Relaxed point defects in La2Hf2O7 (Fd-3m)

Each is one defect in a periodic cell, named by the atoms that it adds and removes. Nearby atoms may have rearranged, and its site needn't be the most stable one. Unless it was free, the lattice is the bulk crystal's, which may come from another functional.

One interstitial Ni atom (Hf16La16NiO56, charge -2), loosely relaxed in r2SCAN:
89
Lattice="0 10.7741 0 -10.7741 0 0 0 0 10.7741" pbc="T T T"
Hf -10.728 5.372 0.043
Hf -8.066 8.034 0.042
La -2.669 8.071 0.005
La -10.762 10.754 0.009
O -1.331 4.029 0.837
O -6.722 9.41 0.836
O -9.441 1.346 1.321
O -6.305 1.331 1.298
O -1.85 1.343 1.315
O -4.028 3.611 1.3
O -0.841 6.727 1.348
O -4.042 6.751 1.32
O -9.421 8.917 1.348
O -4.033 9.923 1.311
O -9.395 4.514 1.375
O -7.21 6.698 1.375
O -6.732 4.034 1.55
O -1.329 9.412 1.836
Hf -5.4 2.704 2.556
La -8.075 0.021 2.695
Hf -2.695 0.001 2.669
La -0.018 2.729 2.661
La -2.724 5.377 2.699
Hf -10.726 8.033 2.704
La -5.419 8.103 2.667
Hf -7.9 5.21 2.866
O -4.053 1.349 3.45
O -9.395 6.698 3.555
O -1.38 0.845 4.039
O -6.746 1.584 4.025
O -9.216 4.038 4.04
O -4.274 4.042 4.032
O -1.354 4.055 4.036
O -6.73 6.527 4.041
O -1.329 7.243 4.048
O -9.933 9.412 4.047
O -6.744 9.441 4.034
O -3.536 9.453 4.034
O -9.472 1.332 4.464
O -4.026 6.774 4.463
Ni -6.183 3.491 4.584
La -5.423 0.053 5.336
La -2.734 2.733 5.348
Hf -0.026 0.002 5.371
Hf -8.213 2.706 5.37
La -0.009 5.424 5.361
Hf -5.399 5.518 5.372
La -8.107 8.099 5.36
Hf -2.695 8.103 5.372
O -1.372 9.45 6.237
O -6.745 4.049 6.494
O -4.028 1.333 6.74
O -0.82 1.35 6.727
O -7.317 1.353 6.72
O -9.473 3.609 6.743
O -4.052 4.621 6.726
O -9.441 6.756 6.734
O -6.304 6.776 6.744
O -1.851 6.761 6.734
O -4.043 8.894 6.726
O -9.457 9.928 6.734
O -1.379 4.038 7.239
O -6.736 9.453 7.238
La -5.423 2.737 8.023
La -8.078 5.384 8.047
Hf -8.099 0.002 8.074
La -2.703 0.005 8.073
Hf -0.025 2.704 8.075
Hf -2.696 5.407 8.075
La -10.761 8.065 8.09
Hf -5.398 8.103 8.073
O -9.457 1.342 8.922
O -4.035 6.764 8.926
O -6.735 0.843 9.396
O -1.37 1.844 9.401
O -9.933 4.029 9.438
O -6.744 4.049 9.399
O -3.537 4.042 9.397
O -1.33 6.245 9.439
O -6.723 7.243 9.44
O -8.941 9.411 9.44
O -1.346 9.43 9.419
O -4.537 9.451 9.397
O -9.421 6.726 9.93
O -4.041 1.347 9.95
Hf -5.397 0.001 10.745
La -8.098 2.722 10.742
Hf -2.696 2.704 10.747
La -5.423 5.403 10.744

One interstitial Ni atom (Hf16La16NiO56, charge -1, atomic moments summing to 0.6 μB), loosely relaxed in r2SCAN:
89
Lattice="0 10.7741 0 -10.7741 0 0 0 0 10.7741" pbc="T T T"
La -2.692 8.07 0.008
La -10.765 10.771 0.007
O -1.352 4.048 0.843
O -6.742 9.432 0.843
O -9.431 1.363 1.337
O -6.279 1.359 1.281
O -1.818 1.355 1.329
O -4.054 3.585 1.28
O -9.434 4.551 1.335
O -7.251 6.739 1.334
O -4.06 6.737 1.336
O -0.856 6.735 1.34
O -9.43 8.935 1.339
O -4.049 9.898 1.329
O -6.752 4.058 1.765
O -1.344 9.424 1.813
Hf -5.396 2.701 2.575
La -8.086 0.01 2.682
Hf -2.694 0.001 2.667
La -0.033 2.697 2.682
Hf -8.083 5.387 2.685
La -2.706 5.393 2.682
La -5.391 8.113 2.681
Hf -0.002 8.083 2.684
O -4.046 1.352 3.385
O -9.435 6.738 3.516
O -1.383 0.842 4.044
O -6.805 1.762 3.965
O -1.367 4.044 4.037
O -9 4.058 4.018
O -4.453 4.111 3.965
O -6.753 6.309 4.016
O -1.352 7.238 4.028
O -9.928 9.432 4.028
O -6.735 9.445 4.036
O -3.532 9.464 4.043
O -9.489 1.359 4.489
O -4.053 6.796 4.488
Ni -5.785 3.093 4.983
Hf -0.026 0.001 5.379
La -5.398 0.095 5.373
Hf -8.195 2.701 5.374
La -2.79 2.705 5.374
La -0.033 5.394 5.379
Hf -5.397 5.501 5.373
La -8.089 8.113 5.378
Hf -2.695 8.106 5.38
O -1.35 9.431 6.239
O -6.804 4.11 6.317
O -0.807 1.333 6.742
O -7.385 1.351 6.723
O -9.491 3.583 6.715
O -4.045 4.697 6.723
O -9.432 6.737 6.71
O -1.817 6.747 6.719
O -6.28 6.796 6.716
O -4.027 8.885 6.742
O -9.441 9.898 6.719
O -3.934 1.238 6.839
O -1.383 4.034 7.241
O -6.727 9.463 7.24
La -5.399 2.704 7.981
Hf -8.104 0.001 8.075
Hf -0.026 2.695 8.075
La -8.087 5.392 8.064
Hf -2.694 5.411 8.076
La -10.764 8.07 8.079
Hf -5.389 8.106 8.074
La -2.666 10.747 8.103
O -9.442 1.355 8.951
O -4.049 6.748 8.951
O -6.728 0.842 9.387
O -1.35 1.84 9.42
O -9.928 4.047 9.417
O -6.736 4.044 9.402
O -3.532 4.035 9.387
O -1.343 6.266 9.427
O -6.742 7.238 9.417
O -8.958 9.424 9.427
O -4.533 9.431 9.419
O -1.311 9.391 9.462
O -9.429 6.735 9.912
O -4.027 1.333 9.965
Hf -5.39 0.001 10.744
La -8.087 2.697 10.736
Hf -2.695 2.697 10.744
La -5.392 5.394 10.735
Hf -0.002 5.39 10.767
Hf -8.085 8.083 10.767

One interstitial Ni atom (Hf16La16NiO56, charge +1, atomic moments summing to 1 μB), loosely relaxed in r2SCAN:
89
Lattice="0 10.7741 0 -10.7741 0 0 0 0 10.7741" pbc="T T T"
La -8.085 2.707 0.028
Hf -2.733 2.735 0.039
La -2.712 8.1 0.014
O -6.705 9.383 0.845
O -1.361 4.077 0.865
O -9.438 1.339 1.346
O -9.448 4.508 1.339
O -7.338 6.696 1.263
O -9.407 8.977 1.341
O -4.012 9.89 1.318
O -6.253 1.271 1.363
O -1.878 1.37 1.368
O -4.101 3.624 1.407
O -4.097 6.647 1.403
O -0.801 6.756 1.358
O -1.325 9.426 1.842
O -6.782 3.951 1.878
Ni -5.159 5.151 2.473
Hf -8.124 5.38 2.65
Hf -5.421 2.535 2.726
La -10.768 2.669 2.723
La -2.455 5.486 2.693
Hf -10.714 8.116 2.699
La -5.384 8.136 2.693
Hf -2.673 10.75 2.687
La -8.085 10.753 2.678
O -4.057 1.272 3.556
O -9.343 6.783 3.566
O -6.475 6.068 3.783
O -1.357 0.846 4.047
O -3.533 9.384 4.014
O -9.915 9.467 4.048
O -6.758 1.792 4.065
O -4.571 3.95 4.089
O -1.317 4.024 4.077
O -8.939 4.067 4.058
O -1.284 7.265 4.052
O -6.747 9.416 4.053
O -9.455 1.38 4.548
O -3.958 6.696 4.651
Hf -0.018 0.032 5.405
Hf -8.091 2.712 5.397
La -2.719 2.71 5.389
La -10.744 5.372 5.412
Hf -5.345 5.379 5.432
Hf -2.667 8.086 5.402
La -5.375 10.749 5.389
La -8.149 8.201 5.455
O -6.751 4.064 6.253
O -1.34 9.453 6.278
O -6.266 6.781 6.65
O -4.043 1.339 6.734
O -9.437 3.56 6.743
O -9.441 6.758 6.746
O -4.036 8.978 6.714
O -9.415 9.936 6.72
O -7.246 1.378 6.76
O -0.863 1.363 6.753
O -4.033 4.505 6.753
O -1.809 6.752 6.761
O -1.338 4.06 7.226
O -6.743 9.467 7.224
Hf -5.395 8.116 8.019
Hf -8.101 0.03 8.099
La -2.681 0.021 8.088
La -5.412 2.665 8.076
Hf -0.023 2.705 8.103
La -8.104 5.373 8.053
Hf -2.675 5.39 8.073
La -0.029 8.08 8.109
O -9.448 1.362 8.94
O -4.053 6.756 8.874
O -6.741 0.844 9.437
O -6.767 4.02 9.4
O -9.917 4.058 9.421
O -3.554 4.076 9.442
O -6.743 7.264 9.366
O -4.534 9.424 9.405
O -8.97 9.451 9.421
O -1.375 1.904 9.456
O -1.377 6.247 9.456
O -1.387 9.422 9.464
O -9.456 6.752 9.888
O -4.061 1.369 9.955
La -5.386 5.482 10.538
Hf -8.094 8.086 10.746
La -0.013 0.016 10.762
Hf -10.768 5.391 10.755
Hf -5.38 10.75 10.753

One interstitial Ni atom (Hf16La16NiO56, charge +3, atomic moments summing to 1 μB), loosely relaxed in r2SCAN:
89
Lattice="0 10.7741 0 -10.7741 0 0 0 0 10.7741" pbc="T T T"
O -1.347 4.041 0.84
O -6.734 9.427 0.845
O -9.435 1.342 1.332
O -6.267 1.338 1.301
O -4.028 3.534 1.328
O -9.439 4.542 1.327
O -7.201 6.741 1.299
O -4.031 6.736 1.332
O -1.837 1.359 1.356
O -0.858 6.721 1.357
O -9.418 8.913 1.352
O -4.05 9.937 1.352
O -1.347 9.428 1.816
O -6.735 4.038 2.142
Hf -5.262 2.527 2.564
La -0.076 2.645 2.638
La -2.612 5.436 2.643
Hf -8.206 5.551 2.562
La -5.372 8.103 2.675
Hf -0.019 8.109 2.688
Hf -2.674 10.746 2.689
La -8.099 10.752 2.675
O -3.999 1.338 3.566
O -9.47 6.741 3.564
O -1.347 0.846 4.037
O -6.735 1.91 4.036
O -8.631 4.039 4.036
Ni -6.735 4.038 4.036
O -4.84 4.038 4.037
O -1.344 4.041 4.039
O -6.735 6.164 4.036
O -1.347 7.24 4.036
O -9.928 9.427 4.037
O -6.734 9.427 4.041
O -3.538 9.428 4.037
O -9.471 1.338 4.502
O -3.998 6.742 4.503
La -2.613 2.646 5.432
La -0.078 5.438 5.432
La -8.099 8.1 5.399
Hf -2.674 8.108 5.384
Hf -0.02 10.746 5.384
La -5.371 10.753 5.399
Hf -8.207 2.526 5.507
Hf -5.261 5.551 5.507
O -6.735 4.038 5.935
O -1.347 9.428 6.262
O -4.03 1.342 6.736
O -0.859 1.359 6.716
O -9.44 3.535 6.743
O -4.028 4.542 6.742
O -9.44 6.739 6.736
O -1.837 6.722 6.715
O -4.051 8.914 6.72
O -9.418 9.937 6.719
O -7.203 1.337 6.772
O -6.265 6.742 6.77
O -1.346 4.041 7.238
O -6.734 9.427 7.234
Hf -0.019 2.687 8.096
La -8.13 5.438 8.147
Hf -2.675 5.394 8.095
Hf -5.386 8.107 8.095
La -0.004 8.098 8.081
Hf -8.082 10.746 8.096
La -2.687 10.757 8.083
La -5.338 2.645 8.15
O -9.414 1.359 8.931
O -4.055 6.721 8.932
O -6.734 0.844 9.424
O -1.346 1.815 9.424
O -9.929 4.041 9.422
O -6.735 4.041 9.421
O -3.534 4.041 9.424
O -1.347 6.266 9.424
O -6.733 7.24 9.424
O -8.957 9.428 9.424
O -4.512 9.427 9.423
O -1.346 9.428 9.428
O -4.054 1.358 9.908
O -9.413 6.721 9.908
La -8.13 2.642 10.691
Hf -2.674 2.687 10.75
La -5.338 5.435 10.689
Hf -0.018 5.394 10.75
Hf -8.08 8.108 10.75
La -2.689 8.096 10.764
Hf -5.387 10.747 10.75
La -0.002 10.76 10.765

One interstitial Li atom (Hf16La16LiO56, charge -1), loosely relaxed in r2SCAN:
89
Lattice="0 10.7741 0 -10.7741 0 0 0 0 10.7741" pbc="T T T"
La -0.035 0.008 0.002
La -5.38 5.35 0.002
O -6.728 9.433 0.824
O -1.374 4.016 1.054
O -9.411 1.334 1.334
O -6.246 1.341 1.344
O -1.867 1.386 1.322
O -4.003 3.514 1.32
O -9.457 4.519 1.337
O -0.868 6.706 1.338
O -7.239 6.753 1.347
O -4.054 6.752 1.333
O -9.408 8.924 1.346
O -4.046 9.918 1.344
O -6.738 4.057 1.799
O -1.329 9.425 1.8
Li -2.73 2.668 2.41
Hf -5.432 2.719 2.672
La -10.618 2.758 2.717
Hf -8.089 5.401 2.654
La -2.628 5.548 2.72
Hf -10.759 8.074 2.654
La -5.403 8.102 2.657
Hf -2.667 10.733 2.672
La -8.064 10.762 2.658
O -3.906 1.482 3.37
O -9.426 6.735 3.519
O -1.328 0.83 4.021
O -8.911 4.039 4.027
O -1.406 3.982 3.959
O -4.557 4.06 4.018
O -6.737 6.225 4.03
O -1.348 7.253 4.028
O -9.935 9.425 4.031
O -6.745 9.419 4.039
O -6.709 1.844 4.051
O -3.543 9.455 4.052
O -9.408 1.357 4.536
O -4.029 6.753 4.536
Hf -0.007 0.031 5.392
Hf -8.084 2.705 5.424
La -2.68 2.706 5.43
Hf -5.356 5.379 5.391
La -0.023 5.36 5.39
La -8.105 8.051 5.359
Hf -2.683 8.078 5.423
La -5.444 10.717 5.474
O -6.722 4.042 6.24
O -1.345 9.439 6.241
O -7.244 1.339 6.731
O -4.06 1.324 6.711
O -0.868 1.383 6.733
O -9.448 3.565 6.735
O -4.004 4.518 6.732
O -9.444 6.718 6.693
O -6.231 6.741 6.72
O -1.822 6.713 6.734
O -4.048 8.919 6.732
O -9.419 9.929 6.719
O -1.333 4.053 6.997
O -6.718 9.443 7.239
Hf -8.119 0.016 8.09
La -5.396 2.71 8.067
La -8.087 5.398 8.081
Hf -5.371 8.043 8.091
La -10.764 8.076 8.081
La -2.674 10.766 8.071
Hf -0.105 2.814 8.18
Hf -2.573 5.282 8.179
O -9.445 1.375 8.925
O -4.012 6.716 8.927
O -6.738 0.853 9.424
O -1.335 1.624 9.401
O -9.724 4.044 9.422
O -6.737 4.047 9.412
O -3.764 4.052 9.399
O -1.344 6.437 9.422
O -6.736 7.22 9.42
O -8.941 9.426 9.42
O -4.534 9.423 9.424
O -1.337 9.425 9.413
O -4.016 1.371 9.859
O -9.45 6.712 9.906
Hf -2.562 2.826 10.549
La -8.082 2.677 10.714
Hf -0.13 5.258 10.662
Hf -8.104 8.057 10.748
La -2.706 8.084 10.715
Hf -5.355 0.033 10.752

One interstitial Li atom (Hf16La16LiO56, atomic moments summing to 0.6 μB), loosely relaxed in r2SCAN:
89
Lattice="0 10.7741 0 -10.7741 0 0 0 0 10.7741" pbc="T T T"
O -6.73 9.432 0.822
O -1.352 4.037 0.969
O -9.413 1.331 1.327
O -6.255 1.343 1.337
O -9.439 4.538 1.338
O -4.056 6.749 1.329
O -0.85 6.722 1.339
O -7.232 6.754 1.341
O -9.408 8.929 1.34
O -4.044 9.907 1.337
O -1.911 1.403 1.355
O -3.985 3.477 1.355
O -6.73 4.061 1.799
O -1.326 9.432 1.798
Li -2.758 2.63 2.524
Hf -5.446 2.711 2.678
La -10.615 2.757 2.711
Hf -8.079 5.411 2.666
La -2.631 5.545 2.714
Hf -10.751 8.083 2.666
La -5.419 8.094 2.669
La -8.073 10.743 2.669
Hf -2.676 10.715 2.678
O -3.957 1.43 3.424
O -9.425 6.737 3.524
O -1.343 0.833 4.024
O -6.719 1.831 4.047
O -8.914 4.044 4.027
O -4.555 4.044 4.024
O -1.417 3.969 3.951
O -6.728 6.234 4.025
O -1.343 7.248 4.028
O -9.929 9.434 4.025
O -6.738 9.425 4.04
O -3.556 9.442 4.047
O -9.418 1.362 4.527
O -4.026 6.744 4.527
Hf -0.007 0.022 5.376
Hf -8.079 2.698 5.41
Hf -5.365 5.38 5.376
La -0.019 5.367 5.378
La -8.083 8.079 5.376
Hf -2.69 8.083 5.41
La -5.403 10.756 5.396
La -2.663 2.724 5.482
O -6.726 4.042 6.236
O -1.345 9.436 6.236
O -7.233 1.347 6.728
O -4.056 1.33 6.717
O -0.853 1.376 6.731
O -9.441 3.548 6.728
O -4.011 4.534 6.73
O -9.447 6.715 6.689
O -6.238 6.741 6.716
O -1.839 6.72 6.728
O -4.04 8.928 6.728
O -9.42 9.923 6.716
O -1.33 4.057 7.081
O -6.726 9.435 7.221
Hf -8.096 0.004 8.069
La -5.4 2.69 8.07
Hf -0.043 2.752 8.13
Hf -2.636 5.344 8.13
La -8.082 5.399 8.071
La -10.765 8.08 8.072
Hf -5.383 8.066 8.069
La -2.696 10.761 8.071
O -9.428 1.369 8.907
O -4.019 6.733 8.908
O -6.733 0.854 9.416
O -1.328 1.688 9.414
O -9.794 4.043 9.42
O -6.738 4.046 9.409
O -3.701 4.06 9.414
O -1.345 6.367 9.42
O -6.73 7.221 9.416
O -8.941 9.432 9.416
O -4.534 9.429 9.416
O -1.341 9.424 9.409
O -4.022 1.365 9.883
O -9.439 6.722 9.912
Hf -2.618 2.77 10.619
La -8.079 2.674 10.717
Hf -0.064 5.323 10.714
Hf -8.09 8.071 10.746
La -2.714 8.083 10.716
Hf -5.368 0.02 10.759
La -0.015 0 10.761
La -5.388 5.372 10.761

One interstitial Li atom (Hf32La32LiO112, charge +1), loosely relaxed in r2SCAN:
177
Lattice="-10.7741 0 10.7741 0 10.7741 10.7741 -10.7741 10.7741 0" pbc="T T T"
O -1.837 1.35 1.343
O -4.036 3.548 1.343
O -7.226 6.738 1.343
O -9.424 8.938 1.343
Hf -2.679 0.016 2.695
Hf -5.383 2.697 2.69
Hf -8.077 5.391 2.69
Hf -10.758 8.096 2.695
La -8.088 10.77 2.696
La -10.778 13.46 2.695
O -4.036 1.35 3.541
O -9.424 6.739 3.54
O -4.531 4.043 4.037
O -1.345 4.044 4.037
O -6.73 6.242 4.037
O -9.917 9.435 4.035
O -6.73 9.428 4.036
O -12.113 11.63 4.035
O -4.036 6.738 4.533
O -9.423 12.125 4.537
La -5.393 0.01 5.402
Hf -8.074 2.699 5.381
La -2.698 2.703 5.378
La -10.763 5.381 5.4
Hf -5.383 5.391 5.383
La -8.071 8.075 5.378
Hf -10.771 10.777 5.39
La -5.389 10.771 5.395
La -10.777 16.159 5.395
O -6.731 4.042 6.237
O -12.118 9.43 6.233
O -7.225 1.35 6.732
O -9.424 3.549 6.731
O -4.036 4.541 6.731
O -12.61 6.736 6.729
O -9.424 6.74 6.73
O -6.234 6.739 6.73
O -1.836 6.738 6.731
O -14.812 8.938 6.729
O -4.036 8.938 6.73
O -9.425 9.924 6.731
O -14.808 12.124 6.73
O -11.625 12.124 6.731
O -7.23 12.126 6.73
O -9.423 14.318 6.729
O -6.728 9.435 7.224
O -12.113 14.82 7.224
Hf -8.081 0.001 8.08
Hf -10.773 2.693 8.08
La -5.392 2.68 8.069
Hf -13.455 5.391 8.082
La -8.095 5.381 8.069
Hf -2.678 5.385 8.065
Hf -16.157 8.093 8.081
La -10.767 8.093 8.073
Hf -5.389 8.096 8.064
La -13.455 10.781 8.074
Hf -8.084 10.777 8.078
La -2.695 10.771 8.08
Hf -10.771 13.464 8.078
La -5.388 13.459 8.086
La -8.087 16.159 8.083
La -10.775 18.853 8.083
O -9.42 1.354 8.937
O -14.814 6.734 8.912
O -4.036 6.738 8.937
O -9.424 12.124 8.932
O -9.921 4.044 9.417
O -6.744 4.03 9.413
O -12.12 6.242 9.427
O -6.72 7.228 9.422
O -15.306 9.428 9.427
O -12.118 9.431 9.425
O -8.926 9.43 9.424
O -4.53 9.423 9.432
O -17.503 11.627 9.417
O -6.728 11.63 9.42
O -12.118 12.622 9.424
O -14.32 14.827 9.422
O -9.917 14.82 9.419
O -6.73 14.818 9.426
O -12.125 17.017 9.432
O -1.37 9.404 9.45
O -9.423 6.736 9.916
O -14.813 12.126 9.917
O -4.037 12.124 9.917
O -9.424 17.512 9.917
La -5.352 5.424 10.625
Hf -13.463 2.701 10.77
La -8.087 2.687 10.759
La -16.158 5.391 10.77
Hf -10.775 5.391 10.761
Hf -18.847 8.085 10.77
La -13.463 8.085 10.77
Hf -8.077 8.075 10.779
Hf -16.157 10.773 10.762
La -10.767 10.782 10.763
Hf -5.388 10.789 10.759
La -0.002 10.773 10.775
Hf -13.473 13.471 10.779
La -8.071 13.478 10.78
Hf -10.758 16.159 10.759
La -13.474 18.848 10.781
O -12.116 4.044 11.619
O -17.503 9.431 11.619
O -6.72 9.432 11.627
O -12.115 14.827 11.627
O -9.419 4.511 12.101
O -14.807 6.74 12.114
O -11.605 6.734 12.12
O -7.248 6.735 12.118
O -9.422 8.938 12.119
O -14.814 9.943 12.121
O -4.036 9.918 12.117
O -20.202 12.12 12.115
O -17.038 12.129 12.1
O -12.61 12.126 12.119
O -9.423 12.125 12.116
O -6.234 12.124 12.116
O -14.811 14.302 12.12
O -9.424 15.315 12.116
O -11.63 17.512 12.116
O -14.902 17.419 12.209
O -12.12 9.427 12.613
O -6.731 14.817 12.613
O -12.125 20.197 12.611
O -17.442 14.879 12.691
La -5.351 8.227 13.433
La -13.318 16.196 13.43
La -13.464 5.392 13.464
Hf -8.151 5.4 13.455
La -16.155 8.084 13.464
Hf -10.775 8.093 13.463
Hf -13.455 10.773 13.463
La -8.093 10.784 13.473
Hf -16.148 13.396 13.455
La -10.763 13.453 13.475
Li -16.237 16.083 13.544
O -9.418 6.754 14.344
O -14.794 12.129 14.344
O -15.385 14.879 14.75
O -17.442 16.939 14.748
O -12.116 7.235 14.81
O -14.312 9.431 14.809
O -9.921 9.437 14.81
O -6.744 9.441 14.825
O -12.11 11.626 14.81
O -17.504 12.597 14.81
O -6.731 12.617 14.812
O -19.724 14.818 14.81
O -12.107 14.804 14.825
O -8.93 14.816 14.812
O -12.115 18.001 14.801
O -14.32 20.206 14.801
O -9.425 12.124 15.306
O -14.813 17.51 15.328
Hf -13.463 8.085 16.153
La -8.089 8.096 16.168
Hf -10.773 10.775 16.161
Hf -18.85 13.472 16.156
La -13.454 13.462 16.169
Hf -16.148 16.174 16.232
Hf -13.472 18.849 16.158
O -12.116 9.431 17.019
O -17.503 14.818 17.031
O -9.421 9.919 17.501
O -14.809 12.12 17.509
O -11.63 12.128 17.5
O -14.794 15.286 17.5
O -20.202 17.513 17.509
O -17.038 17.528 17.499
O -12.111 14.818 18.002
O -17.504 20.212 18.002
O -12.117 12.609 20.197
O -14.312 14.819 20.197
O -17.503 18.009 20.197
O -19.712 20.205 20.198
